Relaxed structures: Fm-3m LaMg3(111) on Fm-3m TiC(100)

6 cells of LaMg3(111) on 15 of TiC(100), with [1-21] along [011]; the film is strained by +0.3% and −3.5% in the plane and +1.2% along its normal. The learned potential PET-MAD placed the film on the substrate, for up to three pairs of terminations. DFT then relaxed up to 6 Å on each side of the interface, with the rest of the substrate held and the rest of the film rigid, and the same atoms of each slab alone.

The strained slab of Fm-3m LaMg3(111) alone (18 La and 54 Mg atoms), relaxed in r2SCAN+rVV10:
72
Lattice="9.1767 0 0 0 15.2945 0 0 0 25.6" pbc="T T F"
La 2.358 0.252 6.842
La 6.966 2.804 6.84
La 2.359 5.358 6.842
La 6.954 7.9 6.842
La 2.364 10.451 6.841
La 6.955 13.003 6.842
Mg 5.378 0.259 8.041
Mg 5.378 5.349 8.042
Mg 0.789 7.905 8.05
Mg 5.38 10.452 8.044
Mg 0.791 12.998 8.05
Mg 0.798 2.806 8.052
Mg 8.445 0.256 9.015
Mg 3.856 2.804 9.017
Mg 8.444 5.354 9.016
Mg 3.857 7.902 9.014
Mg 8.443 10.452 9.017
Mg 3.857 13.002 9.015
Mg 2.345 0.256 10.069
Mg 6.933 2.805 10.069
Mg 2.345 5.353 10.069
Mg 6.934 7.903 10.07
Mg 2.345 10.452 10.068
Mg 6.934 13.001 10.07
La 5.364 0.255 11.229
La 0.774 2.804 11.231
La 5.364 5.354 11.23
La 0.775 7.902 11.231
La 5.364 10.452 11.23
La 0.775 13.001 11.231
Mg 8.362 0.256 12.392
Mg 3.773 2.805 12.392
Mg 8.362 5.354 12.392
Mg 3.773 7.903 12.392
Mg 8.362 10.452 12.392
Mg 3.773 13.001 12.392
Mg 2.275 0.254 13.448
Mg 6.863 2.803 13.448
Mg 2.275 5.353 13.448
Mg 6.863 7.902 13.448
Mg 2.275 10.451 13.448
Mg 6.863 13 13.448
Mg 5.331 0.258 14.41
Mg 0.743 2.807 14.41
Mg 5.331 5.356 14.41
Mg 0.743 7.905 14.41
Mg 5.331 10.454 14.41
Mg 0.743 13.003 14.41
La 8.342 0.26 15.654
La 3.754 2.809 15.654
La 8.342 5.358 15.654
La 3.754 7.907 15.654
La 8.342 10.457 15.654
La 3.754 13.005 15.654
Mg 2.204 0.254 17.241
Mg 6.792 2.803 17.241
Mg 2.204 5.353 17.241
Mg 6.792 7.902 17.241
Mg 2.204 10.451 17.241
Mg 6.792 13 17.241
Mg 5.248 0.254 17.488
Mg 0.659 2.803 17.488
Mg 5.248 5.352 17.488
Mg 0.659 7.901 17.488
Mg 5.248 10.45 17.488
Mg 0.659 12.999 17.488
Mg 8.292 0.255 18.741
Mg 3.704 2.804 18.741
Mg 8.292 5.353 18.741
Mg 3.704 7.902 18.741
Mg 8.292 10.451 18.741
Mg 3.704 13.001 18.741
